Relaxed structures: amorphous Ti57Fe30Ta13

A learned potential made each cell by melting and quenching, and DFT then relaxed it at 0 K.

A cell of the glass, with its volume free (Fe29Ta12Ti55), relaxed in r2SCAN:
96
Lattice="11.3953 0 0 0 11.3953 0 0 0 11.3953" pbc="T T T"
Ta 3.215 4.529 0.183
Ti 5.722 5.757 0.234
Ti 5.204 2.617 0.315
Fe 7.442 7.588 0.484
Fe 2.719 1.568 0.561
Ti 2.594 10.165 0.681
Fe 0.283 0.774 0.815
Ti 9.371 11.188 1.162
Ti 8.64 5.639 1.259
Fe 9.454 8.528 1.331
Ti 4.795 0.115 1.409
Ti 11.39 5.082 1.5
Ta 3.237 7.17 1.458
Ti 10.018 2.794 1.61
Ti 0.364 7.636 1.584
Ti 7.169 9.797 1.862
Ti 7.418 1.556 2.122
Ti 1.602 3.237 2.192
Fe 6.79 3.968 2.205
Fe 4.824 9.194 2.226
Fe 5.904 7.156 2.323
Ti 0.327 10.06 2.33
Fe 4.086 2.282 2.535
Ta 4.422 4.843 2.7
Ti 1.929 0.743 2.902
Fe 8.153 7.394 2.978
Fe 8.884 4.287 3.268
Ti 3.137 9.768 3.563
Ti 10.382 0.866 3.65
Ti 1.848 5.717 3.709
Ti 9.402 9.51 3.835
Ti 10.328 6.48 3.854
Ti 5.649 11.254 3.921
Fe 1.17 8.14 4.129
Fe 8.064 0.133 4.159
Ti 11.117 3.648 4.199
Ti 6.991 5.497 4.246
Ti 5.633 2.736 4.359
Fe 2.856 3.139 4.381
Ti 4.027 7.342 4.427
Ti 6.481 8.623 4.481
Fe 0.575 10.589 4.789
Ti 8.344 2.473 4.882
Fe 3.701 0.81 4.993
Ti 4.259 4.934 5.411
Fe 8.632 7.387 5.417
Ti 1.362 1.409 5.701
Fe 4.851 10.184 6.012
Fe 11.254 6.223 6.089
Ti 10.848 8.748 6.105
Fe 10.614 2.573 6.237
Ti 1.385 4.166 6.205
Ti 2.307 9.531 6.16
Ti 9.536 0.224 6.342
Ta 9.206 4.736 6.289
Ti 6.414 0.792 6.491
Ti 2.205 6.785 6.621
Fe 6.527 3.7 6.692
Ta 6.71 6.246 6.85
Ti 7.749 9.368 6.833
Ti 4.026 2.801 6.916
Ti 4.64 8.149 7.185
Ti 3.477 0.299 7.609
Fe 4.239 5.825 7.583
Ta 0.546 10.958 7.696
Ti 9.279 7.196 7.907
Fe 1.574 2.326 8.019
Ti 8.024 2.45 8.282
Fe 7.866 11.369 8.302
Ti 11.1 5.091 8.387
Fe 9.875 9.454 8.371
Ti 10.71 2.32 8.549
Ta 0.63 7.99 8.572
Ti 5.778 10.335 8.74
Ti 2.44 4.643 8.757
Fe 5.708 1.704 8.885
Ti 8.142 5.138 9.087
Ti 2.932 9.537 9.117
Ta 5.419 4.353 9.196
Ti 6.524 7.311 9.337
Ti 9.865 0.145 9.677
Ti 3.396 2.332 9.674
Ta 3.747 6.835 9.82
Ti 1.464 0.415 10.008
Ta 8.2 9.388 10.335
Fe 4.215 0.121 10.374
Ti 9.981 7.006 10.581
Fe 9.965 4.373 10.66
Ti 1.145 6.04 10.707
Ta 0.739 3.121 10.82
Ti 11.206 9.615 10.849
Ta 7.048 0.517 10.857
Fe 1.806 8.304 10.894
Fe 9.363 1.92 10.982
Ti 7.552 3.404 11.119
Ti 5.181 8.939 11.253

A cell of the glass, with its volume free (Fe30Ta14Ti57), relaxed in r2SCAN:
101
Lattice="11.589 0 0 0 11.589 0 0 0 11.589" pbc="T T T"
Fe 7.175 2.956 0.025
Ti 2.426 0.158 0.145
Ti 9.145 1.198 0.307
Ti 0.891 4.701 0.319
Fe 8.534 6.998 0.342
Ti 1.338 9.008 0.293
Ti 0.192 2.001 0.709
Fe 5.643 6.577 1.046
Fe 0.647 6.912 1.03
Fe 4.003 9.106 1.034
Ta 10.025 9.065 1.083
Fe 6.706 0.605 1.283
Fe 5.493 4.002 1.353
Ti 2.89 6.837 1.398
Ta 2.767 2.96 1.512
Ti 6.995 8.725 1.503
Fe 11.535 11.007 1.602
Ti 7.547 5.231 1.744
Fe 3.915 0.436 1.85
Ti 10.209 6.213 1.937
Fe 10.237 3.714 2.227
Ti 7.938 2.517 2.666
Ti 8.438 10.989 2.674
Fe 0.747 2.908 2.947
Ti 5.065 2.155 3.049
Ti 0.317 8.103 3.04
Ta 2.735 9.646 3.031
Ti 5.387 10.657 2.952
Ti 1.671 0.641 3.051
Ti 4.092 4.978 3.203
Ti 1.173 5.22 3.158
Ti 10.452 1.407 3.286
Ta 4.927 7.737 3.277
Ti 8.994 8.11 3.578
Fe 7.13 6.556 3.714
Ti 9.094 4.883 4.035
Ta 11.065 10.444 4.038
Fe 6.865 9.33 4.055
Ti 6.478 4.376 4.504
Ti 2.567 2.953 4.632
Ti 2.386 7.345 4.74
Fe 11.259 6.207 4.766
Ta 6.677 0.67 4.92
Ta 3.743 0.456 5.032
Ti 11.309 3.614 5.152
Fe 9.462 0.797 5.304
Ti 8.676 10.107 5.415
Fe 2.26 5.103 5.528
Ta 4.386 9.41 5.511
Ti 0.817 0.974 5.681
Ti 8.431 2.884 5.752
Ti 4.569 6.024 5.8
Ti 6.744 7.715 5.774
Ti 10.983 8.307 5.887
Ti 1.6 9.847 5.86
Ti 4.861 2.916 6.077
Ti 9.085 6.346 6.212
Fe 6.649 10.051 6.65
Ti 0.735 6.086 7.067
Fe 10.09 4.48 7.22
Ti 1.317 3.12 7.332
Ta 10.728 10.691 7.285
Ti 8.134 0.448 7.355
Fe 6.802 2.469 7.426
Ti 6.829 4.896 7.396
Fe 3.104 10.721 7.406
Ti 5.256 0.407 7.506
Fe 3.181 1.73 7.452
Ta 10.473 1.981 7.503
Ti 3.111 7.703 7.606
Ti 8.711 8.698 7.824
Ti 3.168 4.715 8.029
Fe 6.663 7.208 8.239
Fe 10.621 7.137 8.264
Ti 5.287 9.273 8.483
Ti 1.351 0.411 8.553
Ti 0.611 8.85 8.725
Fe 4.78 6.006 8.873
Ti 5.155 2.984 9.013
Ti 8.804 6.037 9.139
Fe 7.473 10.355 9.05
Ti 8.449 3.073 9.166
Ti 11.348 4.455 9.298
Fe 9.528 0.253 9.439
Fe 3.907 0.53 9.586
Ti 2.91 9.779 9.744
Fe 11.291 2.056 9.948
Ta 1.852 6.507 9.862
Ta 6.876 0.916 10.006
Fe 9.726 9.183 10.019
Ta 2.241 2.701 10.161
Ti 7.28 8.259 10.391
Ti 6.633 5.215 10.567
Ti 4.463 7.622 10.667
Ti 11.328 11.024 10.728
Ti 10.826 6.947 10.792
Ti 3.868 4.821 11.094
Ta 5.312 10.575 11.254
Fe 8.208 10.542 11.383
Ti 4.757 1.926 11.558
Ti 9.473 4.107 11.559

A cell of the glass, with its volume free (Fe29Ta12Ti55), relaxed in r2SCAN:
96
Lattice="11.4104 0 0 0 11.4104 0 0 0 11.4104" pbc="T T T"
Ti 7.126 6.668 0.146
Ta 5.88 2.168 0.187
Fe 11.182 0.85 0.269
Fe 7.047 11.202 0.471
Ti 10.85 3.66 0.655
Fe 0.099 6.754 0.749
Ti 5.668 9.231 0.729
Ti 11.218 9.855 0.899
Fe 4.517 0.187 1.128
Ti 2.086 11.057 1.103
Ti 8.813 1.425 1.158
Fe 4.489 7.157 1.171
Ti 2.694 2.379 1.27
Ti 8.272 8.891 1.45
Ti 2.026 8.083 1.524
Ti 1.828 5.121 1.641
Ti 4.682 4.728 1.651
Ti 9.4 5.967 1.687
Ti 7.19 3.676 2.322
Fe 10.667 8.286 2.421
Ti 0.19 1.401 2.511
Fe 9.488 3.655 2.546
Fe 4.889 2.415 2.79
Ti 6.434 6.855 2.821
Ta 6.327 0.398 2.854
Ti 4.052 9.479 2.903
Ti 9.577 10.613 3.119
Ti 3.005 0.696 3.473
Ta 3.489 6.649 3.579
Ti 0.52 6.675 3.564
Ti 1.158 9.833 3.572
Ti 2.905 3.583 3.772
Ta 8.88 1.687 3.97
Ti 11.363 3.707 4.044
Ti 9.117 7.699 3.999
Ti 6.935 9.315 4.063
Ti 5.361 4.752 4.387
Fe 11.322 0.364 4.642
Fe 6.61 2.439 4.629
Ti 8.619 4.646 4.6
Fe 5.133 8.031 5.048
Fe 7.096 0.038 5.355
Fe 7.048 6.623 5.355
Ti 4.736 10.537 5.382
Fe 10.5 5.804 5.494
Ti 11.208 8.547 5.648
Fe 2.344 10.801 5.599
Ti 4.519 1.93 5.7
Ti 1.664 1.981 5.708
Ta 1.936 5.408 5.652
Ti 2.538 8.263 5.7
Ti 9.127 10.464 5.925
Ti 10.224 1.93 6.33
Fe 3.994 4.164 6.413
Ti 6.54 4.245 6.64
Fe 0.059 3.944 6.689
Ti 4.742 6.553 6.77
Ti 8.885 7.312 6.788
Ti 0.363 10.968 6.86
Ti 6.58 8.877 7.014
Ti 7.59 1.681 7.147
Fe 5.576 0.13 7.493
Ti 9.176 4.461 7.584
Ti 0.083 6.441 7.671
Ti 2.891 0.473 7.819
Ti 3.946 9.267 7.897
Fe 1.44 9.154 7.97
Fe 0.487 1.836 8.095
Ti 2.318 3.675 8.056
Fe 7.79 10.657 8.074
Fe 9.81 0.189 8.249
Ti 2.677 6.726 8.372
Ti 10.17 9.057 8.413
Ta 5.077 2.428 8.595
Fe 4.82 4.993 8.629
Ti 7.134 6.144 8.674
Fe 7.23 3.556 8.989
Fe 10.908 3.995 9.048
Fe 7.402 1.083 9.704
Ta 0.644 11.024 9.737
Ta 9.742 2.028 9.811
Ti 7.577 8.645 9.783
Ti 5.628 10.737 9.759
Ta 4.993 7.414 9.859
Ti 9.631 6.207 9.996
Ti 0.736 8.05 10.089
Ta 1.003 5.258 10.213
Ta 3.527 0.954 10.389
Ti 1.192 2.369 10.387
Ti 3.579 4.063 10.558
Ta 3.156 9.418 10.569
Ti 9.181 10.701 10.613
Fe 5.858 4.719 10.798
Fe 2.855 6.543 11.143
Ti 8.227 4.012 11.183
Fe 9.859 8.277 11.156

A cell of the glass, with its volume free (Fe31Ta14Ti59), relaxed in r2SCAN:
104
Lattice="11.7153 0 0 0 11.7153 0 0 0 11.7153" pbc="T T T"
Ta 9.947 0.717 0.152
Ti 6.779 6.512 0.21
Ti 2.033 6.564 0.185
Ti 7.719 2.487 0.38
Ti 9.227 9.695 0.635
Fe 8.461 4.83 0.781
Fe 4.537 6.271 0.768
Ta 1.414 4.004 0.943
Ta 10.886 5.694 0.872
Ti 5.06 11.08 1.203
Ti 0.587 1.334 1.408
Ti 5.48 3.973 1.42
Fe 6.777 9.068 1.461
Ti 0.032 8.416 1.61
Ti 3.29 1.902 1.786
Ti 9.908 3.08 1.95
Ti 2.225 10.735 1.993
Fe 5.951 1.41 2.069
Ti 8.65 7.265 2.127
Ti 8.337 0.312 2.151
Ti 2.975 8.1 2.232
Ti 10.969 10.804 2.548
Ti 3.408 5.174 2.696
Ti 5.721 7.35 3.046
Ti 7.544 4.688 3.112
Ta 0.973 6.377 3.186
Fe 4.479 9.634 3.228
Fe 10.02 5.344 3.307
Fe 8.912 9.449 3.327
Fe 10.519 1.245 3.363
Ti 0.532 3.635 3.479
Fe 1.202 9.087 3.646
Ti 6.771 10.488 3.647
Fe 5.357 3.136 3.731
Ti 4.562 0.421 4.146
Ti 7.322 1.836 4.138
Ti 1.042 0.792 4.163
Ti 10.486 7.781 4.233
Ti 3.109 2.993 4.331
Fe 7.846 6.9 4.475
Fe 3.415 7.453 4.63
Ta 9.777 3.133 4.895
Ti 9.129 11.714 4.949
Ti 5.119 5.203 5.072
Fe 2.265 5.325 5.119
Ti 2.684 10.237 5.086
Ti 11.396 10.169 5.386
Fe 7.363 4.19 5.488
Ti 11.357 5.408 5.601
Ti 5.266 9.083 5.602
Ti 8.266 9.134 5.799
Fe 0.894 3.268 5.9
Fe 6.765 0 6.037
Ta 1.217 7.727 6.087
Ta 5.319 2.374 6.195
Ti 2.538 1.413 6.472
Ta 11.139 1.265 6.603
Fe 10.252 8.07 6.556
Ti 8.867 5.876 6.681
Fe 3.269 3.964 6.792
Ti 8.169 2.036 6.886
Ti 6.554 7.035 6.859
Fe 1.314 11.13 7.011
Ti 3.807 6.473 7.112
Fe 2.924 9.107 7.218
Ti 4.561 11.379 7.174
Fe 9.67 10.736 7.363
Fe 1.386 5.321 7.477
Ti 6.498 4.459 7.805
Ti 10.302 3.711 7.89
Ti 11.122 6.6 8.14
Ti 7.215 10.57 8.206
Ti 1.22 2.972 8.321
Ta 11.704 9.465 8.379
Ti 4.955 8.67 8.506
Ti 8.881 8.227 8.692
Ti 6.335 1.534 8.85
Fe 3.319 1.013 8.935
Ti 4.181 3.252 8.907
Ti 9.274 0.895 9.051
Ta 2.08 7.523 9.127
Ti 0.276 0.595 9.263
Fe 7.031 6.702 9.267
Ti 2.488 10.503 9.311
Fe 2.562 4.875 9.551
Fe 8.383 2.928 9.709
Ta 4.614 6.208 9.874
Ta 9.099 5.364 9.996
Fe 9.579 10.288 9.952
Ti 5.037 11.008 9.951
Ti 0.356 5.116 10.118
Ti 6.333 4.114 10.477
Ti 6.888 8.956 10.584
Ta 11.258 7.858 10.65
Ti 2.066 2.173 10.769
Ti 10.73 3.029 10.866
Ta 7.311 11.658 11.112
Ti 4.939 1.772 11.277
Fe 8.913 7.507 11.322
Fe 1.83 9.017 11.335
Ti 0.28 10.635 11.427
Fe 2.841 0.011 11.568
Fe 3.686 4.184 11.554
Ti 4.201 8.696 11.555

A cell of the glass, with its volume free (Fe31Ta14Ti59), relaxed in r2SCAN:
104
Lattice="11.7132 0 0 0 11.7132 0 0 0 11.7132" pbc="T T T"
Ti 6.407 9.439 0.042
Ti 1.679 3.144 0.112
Fe 4.31 2.362 0.232
Ta 4.185 7.392 0.567
Fe 3.327 10.107 0.643
Fe 11.401 8.315 0.701
Fe 7.681 11.5 0.685
Ti 0.012 1.185 0.977
Ti 5.257 0.183 1.22
Ti 6.052 4.752 1.327
Ta 1.758 5.693 1.278
Ti 10.84 4.089 1.463
Ti 0.473 10.359 1.611
Fe 8.731 5.946 1.904
Ti 2.643 0.625 2.036
Ta 6.66 7.426 2.029
Fe 8.031 3.515 2.068
Ta 3.446 3.646 2.164
Ti 9.253 9.047 2.219
Fe 9.769 11.425 2.181
Ti 2.044 8.287 2.264
Fe 7.578 1.132 2.586
Fe 0.879 2.803 2.636
Ti 11.123 6.738 2.607
Ti 4.61 9.344 2.619
Ti 9.856 2.06 2.927
Ti 4.133 6.238 3.13
Ti 7.054 10.401 3.083
Ti 5.533 2.415 3.256
Fe 4.71 0.041 3.611
Ta 0.271 0.38 3.847
Fe 9.641 4.637 3.823
Ti 1.443 4.754 3.856
Ti 6.866 5.181 4.033
Fe 1.306 7.143 4.13
Ti 11.282 9.164 4.117
Ti 2.39 10.451 4.274
Ta 2.624 1.923 4.442
Ti 8.993 7.18 4.365
Fe 6.285 7.776 4.426
Fe 7.974 2.87 4.487
Ti 9.292 11.605 4.652
Ti 3.534 8.043 4.939
Ti 11.098 2.831 5.149
Ti 4.104 4.304 5.111
Fe 8.255 9.504 5.078
Ti 6.479 0.806 5.379
Ti 5.569 9.844 5.516
Ti 11.336 5.866 5.559
Fe 3.985 0.144 5.873
Fe 5.561 6.092 5.937
Fe 0.461 10.58 5.854
Fe 2.578 6.079 6.088
Ti 8.788 4.917 6.324
Ta 1.639 3.726 6.459
Ta 1.028 8.165 6.54
Ti 8.666 2.024 6.611
Ti 7.537 7.913 6.655
Ti 1.529 0.86 6.792
Ti 6.286 3.578 6.782
Ti 10.162 9.201 6.797
Ti 10.727 0.344 7.042
Ti 3.133 9.98 6.98
Ti 3.977 2.139 7.064
Fe 9.863 6.939 7.244
Ti 8.056 10.922 7.215
Ti 4.595 7.745 7.446
Ti 10.866 3.174 7.826
Ti 5.399 11.318 8.003
Ta 3.834 4.949 8.096
Fe 6.792 1.557 8.328
Ti 0.578 5.669 8.339
Ti 6.728 5.983 8.273
Ta 0.997 10.246 8.55
Fe 3.07 0.315 8.677
Fe 2.343 7.5 8.667
Fe 9.419 1.282 9.063
Ti 2.01 3.006 9.116
Ti 8.151 3.355 9.137
Fe 6.072 9.054 9.074
Fe 10.165 10.674 9.055
Ti 8.438 8.731 9.159
Ti 9.428 5.959 9.25
Ti 11.135 8.216 9.476
Ti 4.775 2.309 9.563
Ti 0.065 0.957 9.833
Fe 4.434 7.065 9.823
Ti 3.746 9.62 9.874
Fe 6.128 4.412 9.99
Ti 7.631 11.498 9.959
Fe 2.051 5.57 10.219
Ta 11.046 3.662 10.349
Fe 5.229 11.628 10.506
Ti 6.634 6.741 10.917
Fe 0.813 10.411 10.948
Ti 2.697 0.494 11.018
Ti 4.026 4.694 11.116
Ti 1.742 8.122 11.087
Ti 11.325 6.163 11.369
Ti 8.581 4.634 11.52
Ta 9.946 10.56 11.469
Ta 9.014 7.681 11.626
Ti 9.368 1.754 11.679
Ta 6.745 2.261 11.668
